Relaxed structures: P63/mmc Mg(10-11) on P41212 Ti5Si4(100)

9 cells of Mg(10-11) on 2 of Ti5Si4(100), with [5-72-3] along [001]; the film is strained by −0.1% and −2.7% in the plane and +1.1% along its normal. The learned potential PET-MAD placed the film on the substrate, for up to three pairs of terminations. DFT then relaxed up to 6 Å on each side of the interface, with the rest of the substrate held and the rest of the film rigid, and the same atoms of each slab alone.

The interface (Mg90Si64Ti80), relaxed in r2SCAN+rVV10:
234
Lattice="0 12.1437 0 -13.3574 0 0 0 0 38.4" pbc="T T F"
Si -11.09 8.298 6.629
Si -4.411 8.298 6.629
Ti -12.379 10.467 6.948
Ti -5.701 10.467 6.948
Ti -8.96 9.546 7.26
Ti -2.281 9.546 7.26
Si -12.13 0.859 7.806
Si -5.451 0.859 7.806
Ti -13.214 7.575 7.824
Ti -6.535 7.575 7.824
Ti -7.825 12.141 8.051
Ti -1.146 12.141 8.051
Ti -10.228 6.457 8.209
Ti -3.549 6.457 8.209
Si -10.352 11.464 8.18
Si -3.673 11.464 8.18
Si -12.654 5.126 8.36
Si -5.976 5.126 8.36
Si -8.86 3.959 8.853
Si -2.181 3.959 8.853
Si -6.955 9.874 8.948
Si -0.276 9.874 8.948
Ti -10.012 1.679 9.164
Ti -3.334 1.679 9.164
Ti -11.147 9.108 9.152
Ti -4.469 9.108 9.152
Si -8.589 8.101 9.327
Si -1.91 8.101 9.327
Ti -13.3 2.58 9.379
Ti -6.622 2.58 9.379
Si -12.077 6.831 9.976
Si -5.398 6.831 9.976
Ti -10.98 4.502 10.204
Ti -4.301 4.502 10.204
Ti -9.028 10.581 10.2
Ti -2.349 10.581 10.2
Ti -12.335 11.731 10.256
Ti -5.656 11.731 10.256
Ti -7.738 5.692 10.363
Ti -1.059 5.692 10.363
Si -8.053 0.773 10.524
Si -1.374 0.773 10.524
Si -11.366 2.087 11.178
Si -4.687 2.087 11.178
Ti -10.056 7.623 11.249
Ti -3.377 7.623 11.249
Ti -13.321 8.726 11.324
Ti -6.642 8.726 11.324
Ti -8.851 3.037 11.403
Ti -2.173 3.037 11.403
Si -13.019 3.805 11.622
Si -6.34 3.805 11.622
Si -10.944 10.052 11.64
Si -4.266 10.052 11.64
Si -7.634 11.211 12.212
Si -0.955 11.211 12.212
Si -9.73 5.296 12.254
Si -3.051 5.296 12.254
Ti -12.214 6.072 12.445
Ti -5.535 6.072 12.445
Ti -10.001 0.39 12.556
Ti -3.322 0.39 12.556
Ti -6.706 1.482 12.593
Ti -0.027 1.482 12.593
Si -8.053 7.01 12.638
Si -1.374 7.01 12.638
Si -11.348 8.341 13.286
Si -4.669 8.341 13.286
Ti -11.051 3.425 13.572
Ti -4.372 3.425 13.572
Ti -7.674 4.59 13.561
Ti -0.996 4.59 13.561
Ti -8.985 9.497 13.606
Ti -2.307 9.497 13.606
Ti -12.362 10.662 13.616
Ti -5.683 10.662 13.616
Si -8.688 2.269 13.891
Si -2.01 2.269 13.891
Si -11.983 0.938 14.54
Si -5.304 0.938 14.54
Ti -3.376 6.449 14.622
Ti -10.052 6.461 14.631
Ti -13.336 7.539 14.598
Ti -6.676 7.561 14.599
Ti -7.816 0.011 14.735
Ti -1.137 12.142 14.724
Si -10.308 11.373 14.938
Si -3.629 11.361 14.928
Si -12.41 5.126 14.966
Si -5.734 5.132 14.958
Si -9.08 3.99 15.54
Si -2.39 3.975 15.543
Si -7.034 9.886 15.561
Si -0.332 9.87 15.56
Ti -11.189 9.114 15.803
Ti -4.501 9.102 15.768
Ti -3.282 1.538 15.923
Ti -9.959 1.554 15.938
Ti -0.027 2.642 15.88
Ti -6.702 2.673 15.872
Si -8.701 8.18 16.033
Si -1.999 8.153 15.982
Si -12.028 6.812 16.643
Si -5.351 6.832 16.608
Ti -12.291 11.767 16.834
Ti -4.319 4.522 16.938
Ti -7.729 5.708 16.932
Ti -5.616 11.749 16.852
Ti -11.021 4.494 16.958
Ti -1.062 5.668 16.962
Ti -9.04 10.623 16.992
Ti -2.335 10.567 16.951
Si -1.279 0.729 17.226
Si -7.935 0.785 17.233
Si -11.425 2.045 17.841
Si -4.77 2.047 17.789
Ti -0.063 8.624 17.809
Ti -6.727 8.713 17.805
Ti -3.398 7.611 17.928
Ti -2.21 3.004 18.042
Ti -8.848 3.061 18.044
Ti -10.164 7.723 18.035
Si -13.08 3.784 18.244
Si -6.368 3.854 18.217
Si -4.424 9.976 18.312
Si -11.166 10.097 18.405
Ti -3.25 0.293 18.894
Si -9.656 5.371 18.892
Si -0.603 11.084 18.902
Si -7.356 11.231 18.911
Si -3.081 5.352 19.037
Ti -9.775 0.497 19.072
Ti -12.238 6.045 19.128
Ti -5.578 6.199 19.072
Ti -0.048 1.447 19.334
Si -7.972 7.068 19.303
Ti -6.693 1.551 19.386
Si -1.29 6.921 19.429
Ti -4.416 3.384 19.93
Ti -11.078 3.496 19.962
Mg -2.417 9.389 20.052
Mg -9.079 9.583 20.101
Ti -1.069 4.314 20.236
Ti -7.517 4.661 20.207
Si -2.251 2.027 20.478
Si -8.755 2.407 20.566
Mg -12.585 8.592 20.688
Mg -5.635 9.864 20.815
Mg -11.811 11.48 21.009
Mg -10.128 6.846 21.09
Mg -1.453 11.774 21.494
Mg -4.447 0.69 21.704
Mg -7.988 12.047 21.669
Mg -4.782 5.632 21.817
Mg -7.29 7.281 21.927
Mg -0.021 2.269 22.099
Mg -6.394 2.815 22.103
Mg -12.257 5.099 22.063
Mg -1.683 6.526 22.168
Mg -10.555 1.69 22.339
Mg -9.208 4.391 22.454
Mg -2.976 3.456 22.558
Mg -10.598 9.276 23.006
Mg -3.514 10.584 23.687
Mg -5.076 7.991 23.966
Mg -0.067 10.466 24.02
Mg -6.715 5.179 24.187
Mg -12.546 7.081 24.174
Mg -7.783 9.397 24.243
Mg -2.14 1.089 24.262
Mg -0.704 4.161 24.296
Mg -9.691 11.803 24.318
Mg -6.281 12.051 24.331
Mg -8.21 2.336 24.387
Mg -9.465 6.732 24.453
Mg -12.423 1.233 24.7
Mg -4.944 2.626 24.671
Mg -11.037 3.981 24.666
Mg -3.561 5.448 24.671
Mg -2.041 8.12 24.652
Mg -4.118 0.495 26.652
Mg -10.054 1.844 26.652
Mg -2.633 3.194 26.652
Mg -8.57 4.543 26.652
Mg -1.149 5.892 26.652
Mg -7.086 7.242 26.652
Mg -13.023 8.591 26.652
Mg -5.602 9.94 26.652
Mg -11.538 11.29 26.652
Mg -0.958 0.572 27.037
Mg -6.895 1.922 27.037
Mg -12.832 3.271 27.037
Mg -5.411 4.62 27.037
Mg -11.347 5.97 27.037
Mg -3.926 7.319 27.037
Mg -9.863 8.668 27.037
Mg -2.442 10.018 27.037
Mg -8.379 11.367 27.037
Mg -11.943 1.098 29.096
Mg -4.522 2.448 29.096
Mg -10.459 3.797 29.096
Mg -3.038 5.146 29.096
Mg -8.975 6.496 29.096
Mg -1.554 7.845 29.096
Mg -7.491 9.194 29.096
Mg -0.07 10.544 29.096
Mg -6.006 11.893 29.096
Mg -8.789 1.16 29.486
Mg -1.368 2.51 29.486
Mg -7.304 3.859 29.486
Mg -13.241 5.208 29.486
Mg -5.82 6.558 29.486
Mg -11.757 7.907 29.486
Mg -4.336 9.256 29.486
Mg -10.273 10.605 29.486
Mg -2.852 11.955 29.486
Mg -0.476 0.358 31.581
Mg -6.413 1.707 31.581
Mg -12.35 3.056 31.581
Mg -4.929 4.406 31.581
Mg -10.865 5.755 31.581
Mg -3.445 7.104 31.581
Mg -9.381 8.453 31.581
Mg -1.96 9.803 31.581
Mg -7.897 11.152 31.581
Mg -10.717 0.397 31.903
Mg -3.297 1.746 31.903
Mg -9.233 3.096 31.903
Mg -1.812 4.445 31.903
Mg -7.749 5.794 31.903
Mg -0.328 7.144 31.903
Mg -6.265 8.493 31.903
Mg -12.202 9.842 31.903
Mg -4.781 11.192 31.903

The strained slab of P63/mmc Mg(10-11) alone (Mg90), relaxed in r2SCAN+rVV10:
90
Lattice="0 12.1437 0 -13.3574 0 0 0 0 24" pbc="T T F"
Mg -7.693 0.67 6.941
Mg -0.277 2.015 6.944
Mg -6.207 3.372 6.943
Mg -12.144 4.707 6.948
Mg -4.72 6.069 6.947
Mg -10.665 7.414 6.943
Mg -3.241 8.77 6.945
Mg -9.178 10.11 6.947
Mg -1.756 11.461 6.943
Mg -4.577 0.699 7.264
Mg -10.522 2.051 7.257
Mg -3.096 3.4 7.26
Mg -9.032 4.745 7.262
Mg -1.608 6.097 7.263
Mg -7.547 7.444 7.255
Mg -0.127 8.795 7.261
Mg -6.067 10.146 7.262
Mg -11.999 11.492 7.259
Mg -2.212 1.247 9.361
Mg -8.147 2.593 9.354
Mg -0.728 3.945 9.363
Mg -6.667 5.294 9.36
Mg -12.598 6.643 9.362
Mg -5.179 7.994 9.362
Mg -11.116 9.343 9.363
Mg -3.693 10.689 9.363
Mg -9.633 12.042 9.36
Mg -12.413 1.302 9.747
Mg -4.993 2.65 9.747
Mg -3.512 5.347 9.75
Mg -9.445 6.701 9.748
Mg -2.023 8.043 9.748
Mg -7.958 9.397 9.748
Mg -0.54 10.747 9.748
Mg -10.927 4.001 9.752
Mg -6.479 12.097 9.75
Mg -4.109 0.479 11.808
Mg -10.046 1.829 11.808
Mg -2.625 3.178 11.808
Mg -8.561 4.527 11.808
Mg -1.141 5.877 11.808
Mg -7.077 7.226 11.808
Mg -13.014 8.575 11.808
Mg -5.593 9.925 11.808
Mg -11.53 11.274 11.808
Mg -0.95 0.557 12.194
Mg -6.886 1.906 12.194
Mg -12.823 3.255 12.194
Mg -5.402 4.605 12.194
Mg -11.339 5.954 12.194
Mg -3.918 7.303 12.194
Mg -9.855 8.653 12.194
Mg -2.434 10.002 12.194
Mg -8.37 11.351 12.194
Mg -11.935 1.083 14.252
Mg -4.514 2.432 14.252
Mg -10.45 3.781 14.252
Mg -3.03 5.131 14.252
Mg -8.966 6.48 14.252
Mg -1.546 7.829 14.252
Mg -7.482 9.178 14.252
Mg -0.061 10.528 14.252
Mg -5.998 11.877 14.252
Mg -8.78 1.145 14.642
Mg -1.359 2.494 14.642
Mg -7.296 3.843 14.642
Mg -13.233 5.193 14.642
Mg -5.812 6.542 14.642
Mg -11.748 7.891 14.642
Mg -4.328 9.24 14.642
Mg -10.264 10.59 14.642
Mg -2.844 11.939 14.642
Mg -0.468 0.342 16.737
Mg -6.404 1.691 16.737
Mg -12.341 3.041 16.737
Mg -4.92 4.39 16.737
Mg -10.857 5.739 16.737
Mg -3.436 7.088 16.737
Mg -9.373 8.438 16.737
Mg -1.952 9.787 16.737
Mg -7.888 11.136 16.737
Mg -10.709 0.381 17.059
Mg -3.288 1.731 17.059
Mg -9.225 3.08 17.059
Mg -1.804 4.429 17.059
Mg -7.741 5.779 17.059
Mg -0.32 7.128 17.059
Mg -6.256 8.477 17.059
Mg -12.193 9.827 17.059
Mg -4.772 11.176 17.059

The interface (Mg90Si64Ti80), relaxed in r2SCAN+rVV10:
234
Lattice="0 12.1437 0 -13.3574 0 0 0 0 38.4" pbc="T T F"
Si -12.158 0.915 7.076
Si -5.479 0.915 7.076
Ti -13.2 7.503 7.07
Ti -6.521 7.503 7.07
Ti -7.851 0.009 7.264
Ti -1.172 0.009 7.264
Si -10.483 11.45 7.372
Si -3.804 11.45 7.372
Si -12.643 5.097 7.529
Si -5.964 5.097 7.529
Ti -10.205 6.334 7.51
Ti -3.526 6.334 7.51
Si -8.883 3.959 8.027
Si -2.205 3.959 8.027
Si -6.832 9.888 7.97
Si -0.153 9.888 7.97
Ti -11.123 9.028 8.201
Ti -4.444 9.028 8.201
Ti -10.017 1.641 8.317
Ti -3.338 1.641 8.317
Si -8.56 8.106 8.402
Si -1.881 8.106 8.402
Ti -13.342 2.584 8.553
Ti -6.664 2.584 8.553
Si -12.077 6.835 9.165
Si -5.399 6.835 9.165
Ti -9.003 10.577 9.265
Ti -2.324 10.577 9.265
Ti -10.992 4.501 9.404
Ti -4.313 4.501 9.404
Ti -7.739 5.69 9.533
Ti -1.06 5.69 9.533
Ti -12.361 11.732 9.467
Ti -5.683 11.732 9.467
Si -8.072 0.762 9.686
Si -1.393 0.762 9.686
Si -11.374 2.081 10.33
Si -4.696 2.081 10.33
Ti -10.033 7.621 10.367
Ti -3.354 7.621 10.367
Ti -13.322 8.732 10.443
Ti -6.643 8.732 10.443
Ti -8.861 3.036 10.561
Ti -2.182 3.036 10.561
Si -10.925 10.032 10.746
Si -4.247 10.032 10.746
Si -13.024 3.801 10.785
Si -6.345 3.801 10.785
Si -7.642 11.185 11.335
Si -0.963 11.185 11.335
Si -9.728 5.302 11.413
Si -3.049 5.302 11.413
Ti -12.215 6.076 11.625
Ti -5.536 6.076 11.625
Ti -9.994 0.383 11.697
Ti -3.316 0.383 11.697
Ti -6.714 1.46 11.732
Ti -0.035 1.46 11.732
Si -8.065 7.026 11.806
Si -1.386 7.026 11.806
Si -11.348 8.341 12.422
Si -4.669 8.341 12.422
Ti -11.051 3.425 12.707
Ti -4.372 3.425 12.707
Ti -7.674 4.59 12.697
Ti -0.996 4.59 12.697
Ti -8.985 9.497 12.742
Ti -2.307 9.497 12.742
Ti -12.362 10.662 12.752
Ti -5.683 10.662 12.752
Si -8.688 2.269 13.027
Si -2.01 2.269 13.027
Si -11.983 0.938 13.676
Si -5.304 0.938 13.676
Ti -13.33 7.554 13.72
Ti -6.652 7.554 13.72
Ti -10.035 6.461 13.757
Ti -3.357 6.461 13.757
Ti -7.822 0 13.868
Ti -1.143 0 13.868
Si -12.406 5.134 14.099
Si -5.728 5.134 14.099
Si -10.321 11.377 14.055
Si -3.642 11.377 14.055
Si -9.068 3.976 14.695
Si -2.4 3.98 14.689
Si -6.979 9.874 14.722
Si -0.312 9.875 14.706
Ti -11.166 9.102 14.899
Ti -4.484 9.107 14.918
Ti -6.701 2.658 15.046
Ti -0.028 2.659 15.033
Ti -9.971 1.543 15.079
Ti -3.315 1.559 15.079
Si -8.65 8.165 15.141
Si -1.973 8.165 15.13
Si -12.025 6.829 15.78
Si -5.345 6.836 15.779
Ti -8.987 10.609 16.037
Ti -2.33 10.606 16.022
Ti -12.318 11.771 16.005
Ti -5.611 11.774 16.024
Ti -11.023 4.494 16.092
Ti -4.357 4.498 16.097
Ti -7.717 5.685 16.093
Ti -1.032 5.684 16.076
Si -7.957 0.792 16.392
Si -1.316 0.791 16.363
Si -11.437 2.042 16.98
Si -4.754 2.086 17.012
Ti -13.351 8.748 17.041
Ti -10.082 7.663 17.121
Ti -3.384 7.676 17.118
Ti -6.652 8.745 17.085
Ti -8.886 3.028 17.218
Ti -2.202 3.033 17.204
Si -11.024 10.058 17.343
Si -13.072 3.807 17.388
Si -6.411 3.81 17.427
Si -4.308 10.082 17.411
Si -0.844 11.193 17.949
Si -2.972 5.325 18.006
Si -7.446 11.185 17.977
Si -9.693 5.326 18.061
Ti -9.932 0.267 18.151
Ti -3.293 0.314 18.171
Ti -12.226 6.085 18.34
Ti -5.553 6.099 18.311
Ti -0.037 1.476 18.52
Si -7.963 7.005 18.522
Si -1.254 7.006 18.487
Ti -6.656 1.454 18.596
Ti -9.056 9.522 18.886
Ti -2.296 9.453 19.002
Ti -11.132 3.439 19.133
Ti -4.455 3.57 19.171
Si -4.83 8.499 19.153
Si -11.622 8.551 19.157
Ti -12.21 11.017 19.321
Ti -7.718 4.465 19.421
Ti -0.954 4.482 19.386
Ti -5.495 10.934 19.466
Si -8.913 2.132 19.687
Si -2.254 2.237 19.706
Mg -3.301 6.686 20.238
Mg -10.02 6.815 20.326
Mg -8.013 11.874 20.743
Mg -1.564 11.854 20.658
Mg -7.014 8.337 20.919
Mg -11.006 0.693 21.148
Mg -4.324 1.066 21.083
Mg -0.709 7.049 21.243
Mg -5.514 5.377 21.345
Mg -0.105 2.323 21.367
Mg -6.775 2.629 21.431
Mg -12.13 4.985 21.414
Mg -3.726 9.615 21.542
Mg -10.16 9.779 21.459
Mg -2.645 4.09 21.733
Mg -13.138 9.714 21.65
Mg -9.759 3.234 21.909
Mg -8.206 5.607 22.162
Mg -7.637 10.366 23.521
Mg -3.307 6.453 23.569
Mg -0.173 11.962 23.615
Mg -6.136 0.809 23.714
Mg -4.748 3.559 23.738
Mg -9.193 7.863 23.729
Mg -12.319 7.703 23.844
Mg -1.729 9.079 23.792
Mg -9.248 0.872 23.899
Mg -11.971 2.444 23.853
Mg -3.325 11.745 23.936
Mg -0.506 5.01 23.95
Mg -10.612 5.197 23.951
Mg -1.875 2.268 24.075
Mg -7.784 3.553 24.23
Mg -6.318 6.427 24.167
Mg -4.913 9.077 24.174
Mg -10.888 10.442 24.173
Mg -11.687 0.414 26.185
Mg -4.266 1.763 26.185
Mg -10.203 3.112 26.185
Mg -2.782 4.462 26.185
Mg -8.718 5.811 26.185
Mg -1.298 7.16 26.185
Mg -7.234 8.509 26.185
Mg -13.171 9.859 26.185
Mg -5.75 11.208 26.185
Mg -1.489 0.336 26.57
Mg -7.425 1.686 26.57
Mg -0.004 3.035 26.57
Mg -5.941 4.384 26.57
Mg -11.878 5.734 26.57
Mg -4.457 7.083 26.57
Mg -10.394 8.432 26.57
Mg -2.973 9.781 26.57
Mg -8.909 11.131 26.57
Mg -9.798 1.16 28.629
Mg -2.377 2.509 28.629
Mg -8.314 3.858 28.629
Mg -0.893 5.208 28.629
Mg -6.829 6.557 28.629
Mg -12.766 7.906 28.629
Mg -5.345 9.255 28.629
Mg -11.282 10.605 28.629
Mg -3.861 11.954 28.629
Mg -12.952 1.098 29.019
Mg -5.532 2.447 29.019
Mg -11.468 3.796 29.019
Mg -4.047 5.146 29.019
Mg -9.984 6.495 29.019
Mg -2.563 7.844 29.019
Mg -8.5 9.194 29.019
Mg -1.079 10.543 29.019
Mg -7.016 11.892 29.019
Mg -1.971 0.551 31.114
Mg -7.907 1.9 31.114
Mg -0.486 3.25 31.114
Mg -6.423 4.599 31.114
Mg -12.36 5.948 31.114
Mg -4.939 7.298 31.114
Mg -10.876 8.647 31.114
Mg -3.455 9.996 31.114
Mg -9.392 11.345 31.114
Mg -5.087 0.512 31.436
Mg -11.024 1.861 31.436
Mg -3.603 3.21 31.436
Mg -9.539 4.56 31.436
Mg -2.118 5.909 31.436
Mg -8.055 7.258 31.436
Mg -0.634 8.607 31.436
Mg -6.571 9.957 31.436
Mg -12.508 11.306 31.436

The interface (Mg90Si64Ti80), relaxed in r2SCAN+rVV10:
234
Lattice="0 12.1437 0 -13.3574 0 0 0 0 38.4" pbc="T T F"
Si -11.1 8.239 6.973
Si -4.422 8.239 6.973
Ti -7.955 4.956 7.317
Ti -1.276 4.956 7.317
Ti -12.331 10.453 7.265
Ti -5.652 10.453 7.265
Si -8.479 2.488 7.576
Si -1.801 2.488 7.576
Ti -8.951 9.477 7.587
Ti -2.273 9.477 7.587
Ti -10.88 3.52 7.687
Ti -4.201 3.52 7.687
Si -12.059 0.906 8.068
Si -5.381 0.906 8.068
Ti -13.255 7.576 8.174
Ti -6.576 7.576 8.174
Ti -7.791 0.028 8.358
Ti -1.112 0.028 8.358
Ti -10.123 6.403 8.548
Ti -3.444 6.403 8.548
Si -10.326 11.422 8.519
Si -3.647 11.422 8.519
Si -12.569 5.107 8.67
Si -5.891 5.107 8.67
Si -9.01 4.016 9.339
Si -2.332 4.016 9.339
Si -6.947 9.899 9.263
Si -0.268 9.899 9.263
Ti -9.984 1.607 9.544
Ti -3.305 1.607 9.544
Ti -11.142 9.111 9.49
Ti -4.463 9.111 9.49
Ti -13.339 2.635 9.612
Ti -6.661 2.635 9.612
Si -8.572 8.125 9.702
Si -1.893 8.125 9.702
Si -12.056 6.857 10.313
Si -5.378 6.857 10.313
Ti -9.018 10.59 10.547
Ti -2.34 10.59 10.547
Ti -11.048 4.519 10.637
Ti -4.37 4.519 10.637
Ti -12.308 11.768 10.56
Ti -5.629 11.768 10.56
Ti -7.711 5.693 10.698
Ti -1.033 5.693 10.698
Si -8.017 0.772 10.875
Si -1.338 0.772 10.875
Si -11.376 2.09 11.539
Si -4.697 2.09 11.539
Ti -10.05 7.629 11.601
Ti -3.371 7.629 11.601
Ti -13.321 8.735 11.655
Ti -6.642 8.735 11.655
Ti -8.862 3.03 11.773
Ti -2.184 3.03 11.773
Si -13.05 3.797 11.96
Si -6.372 3.797 11.96
Si -10.95 10.062 11.976
Si -4.271 10.062 11.976
Si -9.715 5.305 12.606
Si -3.037 5.305 12.606
Si -7.63 11.206 12.562
Si -0.951 11.206 12.562
Ti -12.214 6.072 12.793
Ti -5.535 6.072 12.793
Ti -10.001 0.39 12.903
Ti -3.322 0.39 12.903
Ti -6.706 1.482 12.94
Ti -0.027 1.482 12.94
Si -8.053 7.01 12.985
Si -1.374 7.01 12.985
Si -11.348 8.341 13.633
Si -4.669 8.341 13.633
Ti -11.051 3.425 13.918
Ti -4.372 3.425 13.918
Ti -7.674 4.59 13.909
Ti -0.996 4.59 13.909
Ti -8.985 9.497 13.953
Ti -2.307 9.497 13.953
Ti -12.362 10.662 13.963
Ti -5.683 10.662 13.963
Si -8.688 2.269 14.238
Si -2.01 2.269 14.238
Si -11.96 0.959 14.853
Si -5.274 0.956 14.852
Ti -6.662 7.544 14.945
Ti -10.045 6.451 14.987
Ti -3.361 6.452 14.976
Ti -13.335 7.539 14.955
Ti -7.811 0.005 15.05
Ti -1.127 0.011 15.071
Si -12.402 5.119 15.32
Si -5.729 5.126 15.304
Si -10.308 11.383 15.254
Si -3.618 11.373 15.258
Si -9.095 3.976 15.919
Si -2.406 3.961 15.911
Si -7.007 9.877 15.888
Si -0.329 9.877 15.891
Ti -11.174 9.108 16.114
Ti -4.495 9.117 16.127
Ti -6.685 2.672 16.216
Ti -0.004 2.661 16.246
Ti -3.285 1.542 16.297
Ti -10.007 1.57 16.311
Si -8.685 8.168 16.363
Si -1.999 8.171 16.36
Si -5.297 6.832 16.934
Si -11.97 6.822 16.966
Ti -12.273 11.777 17.146
Ti -5.583 11.773 17.14
Ti -7.705 5.708 17.243
Ti -1.004 5.685 17.23
Ti -9.021 10.611 17.248
Ti -4.37 4.501 17.318
Ti -2.343 10.605 17.278
Ti -11.057 4.477 17.358
Si -7.944 0.776 17.495
Si -1.246 0.771 17.567
Ti -13.337 8.681 18.122
Ti -6.684 8.65 18.113
Si -4.785 2.071 18.18
Si -11.489 2.026 18.275
Ti -10.079 7.629 18.397
Ti -3.407 7.649 18.366
Ti -8.869 2.988 18.474
Ti -2.199 2.96 18.479
Si -11.084 10.07 18.619
Si -13.171 3.844 18.7
Si -6.487 3.883 18.66
Si -4.445 10.066 18.746
Si -7.25 11.117 19.083
Si -0.588 11.145 19.147
Ti -3.201 0.299 19.184
Si -2.912 5.301 19.187
Ti -9.758 0.347 19.25
Si -9.654 5.261 19.31
Ti -12.188 6.144 19.449
Ti -5.492 6.182 19.39
Ti -6.764 1.453 19.56
Si -1.207 6.99 19.609
Si -7.877 6.999 19.701
Ti -0.141 1.49 19.76
Mg -8.994 9.491 20.306
Mg -2.289 9.446 20.386
Mg -4.444 3.686 20.529
Mg -11.306 3.512 20.787
Mg -12.004 9.267 21.025
Mg -1.13 4.246 21.116
Mg -7.419 4.726 21.139
Mg -5.821 8.631 21.058
Mg -3.322 6.701 21.445
Mg -10.057 6.75 21.504
Mg -8.807 2.203 21.602
Mg -4.497 11.256 21.646
Mg -7.601 11.599 21.638
Mg -2.689 1.624 21.659
Mg -11.213 0.312 21.762
Mg -0.711 11.508 21.764
Mg -0.154 6.952 22.037
Mg -5.743 1.765 22.12
Mg -0.488 2.035 23.516
Mg -5.356 6.155 23.538
Mg -9.692 10.225 23.511
Mg -3.74 8.868 23.65
Mg -12.556 4.751 23.761
Mg -3.559 3.466 23.939
Mg -6.791 3.539 24.028
Mg -9.478 4.845 23.974
Mg -11.254 7.622 23.979
Mg -8.08 7.554 24.021
Mg -2.379 11.643 24.035
Mg -8.152 0.74 24.12
Mg -0.683 9.043 24.075
Mg -6.482 10.193 24.062
Mg -10.876 2.171 24.169
Mg -2.103 6.168 24.214
Mg -12.441 11.556 24.334
Mg -5.02 0.748 24.527
Mg -2.696 1.346 26.306
Mg -8.632 2.695 26.306
Mg -1.212 4.044 26.306
Mg -7.148 5.393 26.306
Mg -13.085 6.743 26.306
Mg -5.664 8.092 26.306
Mg -11.601 9.441 26.306
Mg -4.18 10.791 26.306
Mg -10.117 12.14 26.306
Mg -6.957 0.074 26.691
Mg -12.894 1.423 26.691
Mg -5.473 2.772 26.691
Mg -11.41 4.122 26.691
Mg -3.989 5.471 26.691
Mg -9.925 6.82 26.691
Mg -2.505 8.169 26.691
Mg -8.441 9.519 26.691
Mg -1.021 10.868 26.691
Mg -4.585 0.6 28.75
Mg -10.521 1.949 28.75
Mg -3.101 3.298 28.75
Mg -9.037 4.647 28.75
Mg -1.616 5.997 28.75
Mg -7.553 7.346 28.75
Mg -0.132 8.695 28.75
Mg -6.069 10.045 28.75
Mg -12.005 11.394 28.75
Mg -1.43 0.661 29.14
Mg -7.367 2.011 29.14
Mg -13.303 3.36 29.14
Mg -5.883 4.709 29.14
Mg -11.819 6.059 29.14
Mg -4.399 7.408 29.14
Mg -10.335 8.757 29.14
Mg -2.914 10.107 29.14
Mg -8.851 11.456 29.14
Mg -12.412 1.208 31.235
Mg -4.991 2.557 31.235
Mg -10.928 3.907 31.235
Mg -3.507 5.256 31.235
Mg -9.444 6.605 31.235
Mg -2.023 7.955 31.235
Mg -7.959 9.304 31.235
Mg -0.539 10.653 31.235
Mg -6.475 12.003 31.235
Mg -9.296 1.248 31.557
Mg -1.875 2.597 31.557
Mg -7.811 3.946 31.557
Mg -0.391 5.295 31.557
Mg -6.327 6.645 31.557
Mg -12.264 7.994 31.557
Mg -4.843 9.343 31.557
Mg -10.78 10.693 31.557
Mg -3.359 12.042 31.557
